Relaxed structures: Pm-3m PdCu3(110) on Immm RbO(011)

3 cells of PdCu3(110) on 3 of RbO(011), with [1-10] along [11-1]; the film is strained by +3.0% and −2.6% in the plane and −0.5% along its normal. The learned potential PET-MAD placed the film on the substrate, for up to three pairs of terminations. DFT then relaxed up to 6 Å on each side of the interface, with the rest of the substrate held and the rest of the film rigid, and the same atoms of each slab alone.

The interface (45 Cu, 24 O, 15 Pd and 24 Rb atoms), relaxed in r2SCAN+rVV10:
108
Lattice="2.07 4.6033 0 -10.3501 4.6033 0 0 0 43.2" pbc="T T F"
Rb -0.013 1.628 7.054
Rb -6.223 6.231 7.054
Rb -2.083 6.231 7.054
O -8.296 4.455 7.609
O -4.156 4.455 7.609
O -0.016 4.455 7.609
O -8.297 5.443 8.757
O -4.157 5.443 8.757
O -0.017 5.443 8.757
Rb -6.222 3.648 9.299
Rb -2.082 3.648 9.299
Rb -8.292 8.251 9.299
Rb -8.28 5.509 11.621
Rb -4.14 5.509 11.621
Rb 0 5.509 11.621
O -6.21 3.704 12.157
O -2.07 3.704 12.157
O -8.28 8.307 12.157
O 0 0.08 13.313
O -6.21 4.683 13.313
O -2.07 4.683 13.313
Rb -4.14 2.878 13.85
Rb 0 2.878 13.85
Rb -6.21 7.481 13.85
Rb 0 0.149 16.161
Rb -6.21 4.752 16.161
Rb -2.07 4.752 16.161
O -4.14 2.947 16.698
O 0 2.947 16.698
O -6.21 7.55 16.698
O -8.28 3.926 17.854
O -4.14 3.926 17.854
O 0 3.927 17.854
Rb -8.289 6.703 18.344
Rb -2.069 2.122 18.354
Rb -4.131 6.741 18.398
Rb 0.038 4.011 20.633
Rb -8.323 3.942 20.716
Rb -4.133 4.054 20.727
O -2.044 2.302 21.094
O -8.321 6.729 21.092
O -4.102 6.849 21.311
O -2.014 3.266 22.239
O -8.35 7.593 22.313
O -6.223 3.153 22.516
Rb -0.106 1.219 22.641
Rb -6.258 5.881 22.659
Rb -1.973 5.989 22.739
Cu -6.106 2.888 24.562
Pd -1.28 3.416 24.769
Pd -8.215 6.677 24.801
Cu -9.1 4.285 25.002
Pd -4.634 4.984 24.995
Cu -2.244 1.098 25.083
Cu -3.457 3.049 26.119
Cu -6.96 4.7 26.113
Cu -5.941 6.937 26.114
Cu -0.024 1.566 26.155
Cu 0.979 3.861 26.156
Cu -2.411 5.348 26.156
Pd -5.734 2.718 27.234
Cu -1.234 3.474 27.358
Cu -8.146 6.547 27.371
Pd -2.271 1.177 27.501
Pd -9.184 4.246 27.46
Cu -4.691 5.015 27.459
Cu -0.026 1.565 28.72
Cu -3.51 3.103 28.693
Cu 1.004 3.854 28.72
Cu -6.919 4.614 28.691
Cu -2.469 5.421 28.703
Cu -5.878 6.931 28.691
Cu -2.276 1.178 29.969
Cu -5.726 2.713 29.969
Pd -1.241 3.48 29.969
Cu -9.176 4.247 29.969
Pd -4.691 5.014 29.969
Pd -8.141 6.549 29.969
Cu -0.034 1.562 31.259
Cu -3.483 3.096 31.259
Cu 1.001 3.864 31.259
Cu -6.934 4.631 31.259
Cu -2.449 5.398 31.259
Cu -5.899 6.932 31.259
Pd -2.275 1.179 32.521
Pd -5.725 2.713 32.521
Cu -1.239 3.48 32.531
Pd -9.175 4.248 32.521
Cu -4.689 5.015 32.531
Cu -8.139 6.549 32.531
Cu -0.033 1.564 33.776
Cu -3.483 3.098 33.776
Cu 1.001 3.863 33.776
Cu -6.933 4.633 33.776
Cu -2.449 5.397 33.776
Cu -5.899 6.931 33.776
Cu -2.276 1.179 35.129
Cu -5.726 2.714 35.129
Pd -1.242 3.48 35.126
Cu -9.176 4.248 35.129
Pd -4.692 5.015 35.126
Pd -8.142 6.549 35.126
Cu -0.048 1.528 36.213
Cu -3.498 3.062 36.213
Cu 1.015 3.9 36.214
Cu -6.949 4.597 36.213
Cu -2.435 5.434 36.214
Cu -5.885 6.969 36.214

The strained slab of Pm-3m PdCu3(110) alone (45 Cu and 15 Pd atoms), relaxed in r2SCAN+rVV10:
60
Lattice="2.07 4.6033 0 -10.3501 4.6033 0 0 0 25.6" pbc="T T F"
Pd -1.243 3.482 7.125
Pd -4.693 5.016 7.125
Pd -8.143 6.551 7.125
Cu -2.279 1.18 7.2
Cu -5.729 2.714 7.2
Cu -9.179 4.249 7.2
Cu -0.035 1.567 8.36
Cu -3.485 3.101 8.36
Cu 0.999 3.864 8.36
Cu -6.935 4.636 8.36
Cu -2.451 5.398 8.36
Cu -5.901 6.933 8.36
Cu -1.242 3.483 9.646
Cu -4.693 5.018 9.646
Cu -8.143 6.552 9.646
Pd -2.277 1.182 9.68
Pd -5.728 2.716 9.68
Pd -9.178 4.251 9.68
Cu -0.035 1.565 10.95
Cu -3.485 3.1 10.95
Cu 1 3.866 10.95
Cu -6.935 4.634 10.95
Cu -2.45 5.4 10.95
Cu -5.901 6.935 10.95
Cu -2.278 1.181 12.215
Cu -5.728 2.715 12.215
Pd -1.243 3.482 12.215
Cu -9.178 4.25 12.215
Pd -4.693 5.017 12.215
Pd -8.143 6.551 12.215
Cu -0.035 1.564 13.505
Cu -3.485 3.099 13.505
Cu 1 3.866 13.505
Cu -6.935 4.633 13.505
Cu -2.45 5.4 13.505
Cu -5.9 6.935 13.505
Pd -2.277 1.181 14.767
Pd -5.727 2.716 14.767
Cu -1.241 3.483 14.777
Pd -9.177 4.25 14.767
Cu -4.691 5.017 14.777
Cu -8.141 6.552 14.777
Cu -0.035 1.566 16.022
Cu -3.485 3.101 16.022
Cu 0.999 3.865 16.022
Cu -6.935 4.635 16.022
Cu -2.451 5.399 16.022
Cu -5.901 6.934 16.022
Cu -2.278 1.182 17.375
Cu -5.728 2.716 17.375
Pd -1.244 3.483 17.372
Cu -9.178 4.25 17.375
Pd -4.694 5.017 17.372
Pd -8.144 6.552 17.372
Cu -0.05 1.53 18.459
Cu -3.5 3.064 18.459
Cu 1.013 3.902 18.46
Cu -6.95 4.599 18.459
Cu -2.437 5.437 18.46
Cu -5.887 6.971 18.46

The interface (45 Cu, 24 O, 15 Pd and 24 Rb atoms), relaxed in r2SCAN+rVV10:
108
Lattice="2.07 4.6033 0 -10.3501 4.6033 0 0 0 43.2" pbc="T T F"
Rb -0.013 1.628 6.703
Rb -6.223 6.231 6.703
Rb -2.083 6.231 6.703
O -8.296 4.455 7.258
O -4.156 4.455 7.258
O -0.016 4.455 7.258
O -8.297 5.443 8.406
O -4.157 5.443 8.406
O -0.017 5.443 8.406
Rb -6.222 3.648 8.948
Rb -2.082 3.648 8.948
Rb -8.292 8.251 8.948
Rb -8.28 5.509 11.27
Rb -4.14 5.509 11.27
Rb 0 5.509 11.27
O -6.21 3.704 11.806
O -2.07 3.704 11.806
O -8.28 8.307 11.806
O 0 0.08 12.962
O -6.21 4.683 12.962
O -2.07 4.683 12.962
Rb -4.14 2.878 13.499
Rb 0 2.878 13.499
Rb -6.21 7.481 13.499
Rb 0 0.149 15.811
Rb -6.21 4.752 15.811
Rb -2.07 4.752 15.811
O -4.14 2.947 16.347
O 0 2.947 16.347
O -6.21 7.55 16.347
O -8.28 3.926 17.503
O -4.14 3.926 17.503
O 0 3.927 17.503
Rb -2.07 2.116 18.038
Rb -8.28 6.725 18.041
Rb -4.141 6.726 18.029
Rb -4.12 4.013 20.334
Rb -8.301 4.004 20.351
Rb -0.003 3.99 20.369
O -4.126 6.796 20.822
O -2.068 2.162 20.858
O -8.283 6.766 20.87
O -6.204 3.204 21.887
O -2.082 3.152 21.944
O -8.285 7.75 21.962
Rb -0.017 1.336 22.608
Rb -6.192 5.965 22.578
Rb -2.103 5.976 22.603
Cu -1.92 2.084 25.231
Cu -5.37 3.575 25.198
Cu -0.883 4.282 25.243
Cu -7.821 7.397 25.168
Cu -8.773 5.14 25.28
Cu -4.349 5.801 25.29
Cu 0.331 2.417 26.312
Cu -3.133 3.939 26.309
Pd 1.361 4.729 26.319
Cu -6.579 5.478 26.311
Pd -2.089 6.239 26.336
Pd -5.55 7.773 26.319
Cu -7.79 7.393 27.642
Cu -1.918 2.024 27.674
Cu -5.371 3.564 27.655
Cu -0.878 4.334 27.678
Cu -8.826 5.077 27.695
Cu -4.329 5.878 27.7
Pd 0.326 2.409 28.926
Pd -3.126 3.944 28.925
Cu 1.36 4.708 28.929
Pd -6.578 5.479 28.926
Cu -2.089 6.248 28.935
Cu -5.543 7.78 28.929
Cu -1.918 2.026 30.201
Cu -5.369 3.56 30.201
Cu -0.883 4.327 30.201
Cu -8.819 5.095 30.201
Cu -4.333 5.862 30.201
Cu -7.784 7.396 30.201
Cu 0.324 2.409 31.491
Cu -3.126 3.944 31.491
Pd 1.359 4.711 31.491
Cu -6.576 5.478 31.491
Pd -2.091 6.245 31.491
Pd -5.541 7.78 31.491
Cu -1.918 2.026 32.752
Cu -5.368 3.56 32.752
Cu -0.883 4.33 32.754
Cu -8.818 5.095 32.752
Cu -4.333 5.864 32.754
Cu -7.783 7.399 32.754
Pd 0.324 2.408 34.018
Pd -3.126 3.942 34.018
Cu 1.358 4.71 34.036
Pd -6.576 5.477 34.018
Cu -2.092 6.244 34.036
Cu -5.543 7.779 34.036
Cu -1.918 2.024 35.337
Cu -5.368 3.559 35.337
Cu -0.883 4.329 35.336
Cu -8.818 5.093 35.337
Cu -4.333 5.864 35.336
Cu -7.783 7.398 35.336
Cu 0.325 2.408 36.502
Cu -3.125 3.942 36.502
Cu -6.575 5.477 36.502
Pd 1.358 4.71 36.559
Pd -2.092 6.244 36.559
Pd -5.542 7.779 36.559

The strained slab of Pm-3m PdCu3(110) alone (45 Cu and 15 Pd atoms), relaxed in r2SCAN+rVV10:
60
Lattice="2.07 4.6033 0 -10.3501 4.6033 0 0 0 25.6" pbc="T T F"
Cu -1.893 2.066 7.146
Cu -5.346 3.599 7.146
Cu -0.889 4.291 7.147
Cu -8.795 5.134 7.145
Cu -4.341 5.827 7.146
Cu -7.789 7.363 7.143
Cu 0.335 2.409 8.226
Cu -3.118 3.944 8.226
Pd 1.368 4.711 8.232
Cu -6.569 5.481 8.225
Pd -2.083 6.245 8.229
Pd -5.532 7.781 8.232
Cu -1.912 2.021 9.584
Cu -5.36 3.556 9.584
Cu -0.875 4.329 9.584
Cu -8.812 5.088 9.585
Cu -4.324 5.863 9.583
Cu -7.776 7.395 9.582
Pd 0.333 2.406 10.835
Pd -3.116 3.942 10.836
Cu 1.366 4.708 10.826
Pd -6.567 5.475 10.835
Cu -2.084 6.245 10.824
Cu -5.533 7.777 10.825
Cu -1.91 2.024 12.099
Cu -5.36 3.558 12.099
Cu -0.875 4.325 12.099
Cu -8.81 5.093 12.099
Cu -4.325 5.86 12.099
Cu -7.775 7.394 12.099
Cu 0.333 2.407 13.388
Cu -3.117 3.942 13.388
Pd 1.368 4.709 13.388
Cu -6.567 5.476 13.388
Pd -2.082 6.243 13.388
Pd -5.532 7.778 13.388
Cu -1.91 2.023 14.65
Cu -5.36 3.558 14.65
Cu -8.81 5.092 14.65
Cu -0.874 4.328 14.652
Cu -4.324 5.862 14.652
Cu -7.774 7.397 14.652
Pd 0.332 2.406 15.916
Pd -3.118 3.94 15.916
Cu 1.366 4.708 15.934
Pd -6.568 5.475 15.916
Cu -2.084 6.242 15.934
Cu -5.534 7.777 15.934
Cu -1.909 2.022 17.235
Cu -5.359 3.557 17.235
Cu -0.874 4.327 17.233
Cu -8.809 5.091 17.235
Cu -4.324 5.862 17.233
Cu -7.774 7.396 17.233
Cu 0.334 2.406 18.399
Cu -3.116 3.94 18.399
Cu -6.567 5.475 18.399
Pd 1.367 4.708 18.457
Pd -2.083 6.242 18.457
Pd -5.533 7.777 18.457
